Relaxed crystal structures

Cu2HgGeSe3S (Cm), relaxed in HSE06:
{"group": "Cm", "cell": {"a": 8.078, "b": 8.12, "c": 6.808, "beta": 125.96}, "sites": [["Cu", "4b", 0, 0.2355, 0], ["Hg", "2a", 0.4966, 0, 0.4852], ["Ge", "2a", 1.0002, 0, 0.4814], ["Se", "2a", 0.6351, 0, 0.2121], ["Se", "4b", 0.1292, 0.2283, 0.7531], ["S", "2a", 0.0967, 0, 0.2303]]}

Cu2HgGeSe2S2 (C2), relaxed in HSE06:
{"group": "C2", "cell": {"a": 12.204, "b": 5.65, "c": 5.662, "beta": 116.96}, "sites": [["Cu", "4c", 0.2502, 0, 0.2795], ["Hg", "2a", 0, 0.5042, 0], ["Ge", "2b", 0, 0.0172, 0.5], ["Se", "4c", 0.1369, 0.7809, 0.8615], ["S", "4c", 0.1283, 0.2335, 0.4]]}

Cu2HgGeSeS3 (Cm), relaxed in HSE06:
{"group": "Cm", "cell": {"a": 7.915, "b": 7.884, "c": 6.647, "beta": 126.05}, "sites": [["Cu", "4b", 0, 0.2351, 0], ["Hg", "2a", 0.4912, 0, 0.4855], ["Ge", "2a", 0.9821, 0, 0.4812], ["Se", "2a", 0.3518, 0, 0.7597], ["S", "2a", 0.8906, 0, 0.7431], ["S", "4b", 0.3587, 0.2755, 0.2232]]}

Hg3SeS2 (Imm2), relaxed in HSE06:
{"group": "Imm2", "cell": {"a": 4.246, "b": 12.748, "c": 6.005}, "sites": [["Se", "2a", 0, 0, 0], ["S", "4d", 0, 0.3322, -0.0029], ["Hg", "2b", 0, 0.5, 0.2334], ["Hg", "4d", 0, 0.1718, 0.2548]]}

Hg3SeS2 (C2), relaxed in HSE06:
{"group": "C2", "cell": {"a": 7.688, "b": 4.474, "c": 9.787, "beta": 89.61}, "sites": [["Hg", "2a", 0, 0.73, 0], ["Hg", "4c", 0.878, 0.0792, 0.3293], ["Se", "2b", 0, 0.4272, 0.5], ["S", "4c", 0.7758, 0.7365, 0.1645]]}

Hg3SeS2 (C2), relaxed in HSEsol:
{"group": "C2", "cell": {"a": 7.348, "b": 4.195, "c": 9.518, "beta": 89.31}, "sites": [["Hg", "2a", 0, 0.73, 0], ["Hg", "4c", 0.8541, 0.1489, 0.3283], ["Se", "2b", 0, 0.512, 0.5], ["S", "4c", 0.7583, 0.7558, 0.1647]]}
